Relaxed structures from a DFT study of an adatom of Li on free-standing monolayer 2H-MoSe2

They can include metastable forms and reference structures, such as a clean host or a free molecule. Learned potentials proposed many of the starting structures, and made any amorphous part.

A slab (LiMo36Se72, net moment 1 μB), relaxed in rev-vdW-DF2:
109
Lattice="19.8217 0 0 -9.9108 17.1661 0 0 0 19" pbc="T T F"
Se 9.911 1.91 7.044
Se 8.26 4.769 7.045
Se 11.562 4.769 7.045
Se -3.304 7.63 7.048
Se 0 7.628 7.047
Se 3.304 7.63 7.048
Se 6.609 7.628 7.043
Se 9.911 7.629 7.045
Se 13.213 7.629 7.043
Se -4.955 10.49 7.048
Se -1.652 10.491 7.046
Se 1.652 10.491 7.046
Se 4.956 10.49 7.048
Se -3.305 13.353 7.048
Se 0 13.352 7.046
Se 3.305 13.353 7.048
Se -1.651 16.213 7.049
Se 1.652 16.213 7.049
Se 0 1.902 7.091
Se 3.308 1.91 7.058
Se 6.608 1.911 7.054
Se 13.214 1.911 7.054
Se 16.514 1.91 7.058
Se -1.653 4.763 7.063
Se 1.654 4.763 7.063
Se 4.958 4.768 7.054
Se 14.864 4.768 7.054
Se 8.261 10.489 7.054
Se 11.561 10.489 7.054
Se 9.911 13.346 7.058
Se -6.612 13.353 7.063
Se 6.613 13.354 7.063
Se -8.265 16.215 7.092
Se -4.959 16.217 7.063
Se 4.96 16.217 7.063
Se 8.265 16.215 7.092
Mo 3.318 0.025 8.743
Mo 6.615 0.002 8.724
Mo 9.911 0.007 8.718
Mo 13.208 0.002 8.724
Mo 16.505 0.025 8.743
Mo 1.68 2.861 8.743
Mo 4.956 2.862 8.731
Mo 8.266 2.864 8.719
Mo 11.556 2.864 8.719
Mo 14.866 2.862 8.731
Mo 18.142 2.861 8.743
Mo -3.308 5.728 8.724
Mo 0 5.73 8.729
Mo 3.308 5.728 8.724
Mo 6.613 5.727 8.719
Mo 9.911 5.723 8.717
Mo 13.209 5.727 8.719
Mo -1.648 8.584 8.719
Mo 1.649 8.584 8.719
Mo 4.961 8.58 8.718
Mo 8.258 8.576 8.719
Mo 11.564 8.576 8.719
Mo 14.861 8.58 8.718
Mo -6.604 11.438 8.724
Mo -3.301 11.447 8.719
Mo 0 11.445 8.717
Mo 3.302 11.447 8.719
Mo 6.605 11.438 8.724
Mo 9.911 11.444 8.731
Mo -4.948 14.301 8.729
Mo -1.653 14.303 8.719
Mo 1.653 14.303 8.719
Mo 4.948 14.302 8.729
Mo 8.274 14.28 8.743
Mo 11.549 14.28 8.743
Mo 0 0.001 8.768
Se 3.326 1.921 10.421
Se 6.62 1.911 10.395
Se 9.911 1.91 10.394
Se 13.202 1.911 10.394
Se 16.496 1.921 10.421
Se 0 1.958 10.414
Se -1.661 4.786 10.399
Se 1.661 4.786 10.399
Se 4.965 4.778 10.394
Se 8.263 4.771 10.391
Se 11.559 4.771 10.391
Se 14.858 4.778 10.394
Se -3.305 7.637 10.391
Se 0 7.638 10.396
Se 3.306 7.637 10.391
Se 6.609 7.629 10.393
Se 9.911 7.626 10.391
Se 13.213 7.629 10.393
Se -4.95 10.486 10.391
Se -1.65 10.491 10.39
Se 1.651 10.491 10.39
Se 4.951 10.486 10.391
Se 8.256 10.478 10.394
Se 11.566 10.478 10.394
Se -6.596 13.335 10.399
Se -3.296 13.347 10.396
Se 3.296 13.347 10.396
Se 6.597 13.335 10.399
Se 9.911 13.325 10.421
Se 0 13.35 10.39
Se -8.216 16.187 10.413
Se -4.936 16.212 10.399
Se -1.645 16.211 10.391
Se 1.646 16.211 10.391
Se 4.936 16.212 10.399
Se 8.217 16.187 10.413
Li 0.002 0.002 11.957

A slab (LiMo36Se72, charge -1, net moment 2 μB), relaxed in r2SCAN+rVV10:
109
Lattice="19.822 0 0 -9.911 17.1663 0 0 0 19" pbc="T T F"
Se 3.313 1.914 7.117
Se 6.61 1.911 7.112
Se 9.912 1.91 7.104
Se 13.213 1.911 7.113
Se 16.51 1.914 7.117
Se -1.654 4.769 7.12
Se 1.654 4.769 7.12
Se 4.959 4.77 7.112
Se 8.261 4.77 7.106
Se 11.562 4.77 7.106
Se 14.863 4.77 7.113
Se -3.304 7.632 7.107
Se 0 7.63 7.106
Se 3.304 7.632 7.106
Se 6.609 7.63 7.103
Se 9.911 7.63 7.106
Se 13.214 7.63 7.104
Se -4.954 10.49 7.107
Se -1.651 10.492 7.105
Se 1.652 10.492 7.104
Se 4.955 10.49 7.106
Se 8.261 10.489 7.112
Se 11.562 10.489 7.112
Se 9.911 13.343 7.117
Se -6.608 13.351 7.12
Se -3.303 13.353 7.106
Se 0 13.353 7.105
Se 3.304 13.353 7.106
Se 6.609 13.351 7.12
Se -4.954 16.216 7.12
Se -1.65 16.214 7.107
Se 1.65 16.214 7.107
Se 4.954 16.216 7.12
Se 0 1.908 7.155
Se -8.259 16.214 7.155
Se 8.259 16.214 7.155
Mo 0.001 0.001 8.806
Mo 3.329 0.029 8.783
Mo 6.617 0.003 8.765
Mo 9.911 0.006 8.76
Mo 13.205 0.003 8.766
Mo 16.493 0.029 8.783
Mo 1.688 2.871 8.782
Mo 4.961 2.865 8.772
Mo 8.266 2.863 8.761
Mo 11.556 2.863 8.762
Mo 14.862 2.865 8.773
Mo 18.135 2.871 8.783
Mo -3.309 5.731 8.766
Mo 0 5.734 8.769
Mo 3.309 5.731 8.765
Mo 6.612 5.729 8.761
Mo 9.911 5.723 8.76
Mo 13.211 5.729 8.762
Mo -1.648 8.585 8.76
Mo 1.649 8.585 8.76
Mo 4.96 8.582 8.759
Mo 8.257 8.578 8.761
Mo 11.566 8.578 8.761
Mo 14.863 8.582 8.76
Mo -6.603 11.437 8.765
Mo -3.3 11.448 8.76
Mo 0 11.445 8.758
Mo 3.301 11.448 8.76
Mo 6.604 11.437 8.765
Mo 9.911 11.44 8.772
Mo -4.946 14.301 8.769
Mo -1.652 14.303 8.76
Mo 1.653 14.303 8.76
Mo 4.946 14.301 8.769
Mo 8.27 14.271 8.783
Mo 11.552 14.271 8.783
Se 3.329 1.923 10.441
Se 6.621 1.911 10.419
Se 9.911 1.909 10.417
Se 13.202 1.911 10.42
Se 16.494 1.923 10.442
Se 0 1.964 10.428
Se -1.661 4.791 10.423
Se 1.661 4.791 10.422
Se 4.965 4.78 10.418
Se 8.262 4.771 10.414
Se 11.56 4.771 10.415
Se 14.858 4.78 10.419
Se -3.305 7.639 10.415
Se 0 7.64 10.419
Se 3.306 7.639 10.415
Se 6.608 7.631 10.416
Se 9.911 7.628 10.414
Se 13.215 7.631 10.417
Se -4.949 10.486 10.415
Se -1.65 10.493 10.413
Se 1.65 10.493 10.413
Se 4.95 10.486 10.415
Se 8.255 10.479 10.418
Se 11.567 10.479 10.419
Se -6.593 13.334 10.422
Se -3.295 13.348 10.419
Se 3.296 13.348 10.419
Se 6.594 13.334 10.422
Se 9.911 13.324 10.442
Se 0 13.351 10.413
Se -8.21 16.186 10.43
Se -4.932 16.211 10.422
Se -1.644 16.211 10.415
Se 1.644 16.211 10.415
Se 4.932 16.211 10.423
Se 8.211 16.186 10.429
Li -0.001 0.005 11.897

A slab (LiMo36Se72, charge -1, net moment 2 μB), relaxed in rev-vdW-DF2:
109
Lattice="19.8217 0 0 -9.9108 17.1661 0 0 0 19" pbc="T T F"
Se 0 1.903 7.135
Se 3.311 1.914 7.088
Se 6.608 1.912 7.092
Se 9.911 1.909 7.077
Se 13.214 1.912 7.092
Se 16.511 1.914 7.088
Se -1.651 4.765 7.102
Se 1.651 4.765 7.102
Se 4.959 4.768 7.092
Se 8.259 4.77 7.085
Se 11.563 4.77 7.085
Se 14.863 4.768 7.092
Se -3.304 7.632 7.087
Se 0 7.631 7.079
Se 3.304 7.631 7.087
Se 6.608 7.631 7.076
Se 9.911 7.631 7.085
Se 13.214 7.631 7.076
Se -4.955 10.491 7.087
Se -1.653 10.491 7.086
Se 1.653 10.491 7.086
Se 4.955 10.491 7.087
Se 8.262 10.49 7.092
Se 11.56 10.49 7.092
Se 9.911 13.344 7.087
Se -6.61 13.355 7.101
Se -3.303 13.353 7.079
Se 0 13.354 7.086
Se 3.304 13.353 7.079
Se 6.611 13.355 7.102
Se -8.262 16.216 7.135
Se -4.959 16.215 7.102
Se -1.651 16.214 7.087
Se 1.651 16.214 7.087
Se 4.96 16.215 7.102
Se 8.262 16.216 7.135
Mo 0 0.001 8.808
Mo 3.323 0.042 8.779
Mo 6.615 0.005 8.76
Mo 9.911 0.013 8.755
Mo 13.207 0.005 8.76
Mo 16.499 0.042 8.779
Mo 1.693 2.859 8.779
Mo 4.952 2.86 8.768
Mo 8.271 2.859 8.756
Mo 11.551 2.859 8.756
Mo 14.87 2.86 8.768
Mo 18.129 2.859 8.779
Mo -3.31 5.729 8.76
Mo 0 5.743 8.766
Mo 3.31 5.729 8.76
Mo 6.61 5.736 8.756
Mo 9.911 5.724 8.754
Mo 13.211 5.736 8.756
Mo -1.642 8.58 8.756
Mo 1.643 8.58 8.756
Mo 4.965 8.578 8.755
Mo 8.251 8.575 8.756
Mo 11.571 8.575 8.756
Mo 14.857 8.578 8.755
Mo -6.606 11.438 8.76
Mo 0 11.446 8.754
Mo 6.606 11.438 8.76
Mo -3.302 11.456 8.756
Mo 3.302 11.456 8.756
Mo 9.911 11.45 8.767
Mo -4.939 14.296 8.765
Mo -1.659 14.3 8.756
Mo 1.66 14.3 8.756
Mo 4.939 14.296 8.766
Mo 8.282 14.269 8.779
Mo 11.54 14.269 8.779
Se 6.62 1.913 10.43
Se 9.911 1.909 10.433
Se 13.202 1.913 10.43
Se 0 1.967 10.446
Se -1.659 4.789 10.433
Se 1.66 4.789 10.433
Se 4.965 4.778 10.429
Se 8.261 4.771 10.424
Se 11.561 4.771 10.424
Se 14.857 4.778 10.429
Se -3.305 7.638 10.426
Se 0 7.641 10.438
Se 3.306 7.638 10.426
Se 6.607 7.631 10.433
Se 9.911 7.629 10.424
Se 13.215 7.631 10.433
Se -4.95 10.486 10.425
Se -1.651 10.492 10.423
Se 1.652 10.492 10.423
Se 4.95 10.486 10.425
Se 8.256 10.479 10.429
Se 11.566 10.479 10.429
Se -6.594 13.336 10.433
Se -3.295 13.348 10.438
Se 3.295 13.348 10.438
Se 6.595 13.336 10.433
Se 0 13.352 10.424
Se -8.207 16.183 10.444
Se -4.935 16.211 10.433
Se -1.645 16.212 10.426
Se 1.645 16.212 10.426
Se 4.935 16.211 10.433
Se 8.207 16.184 10.444
Se 3.329 1.924 10.465
Se 16.493 1.924 10.465
Se 9.911 13.323 10.465
Li -9.911 17.163 11.924
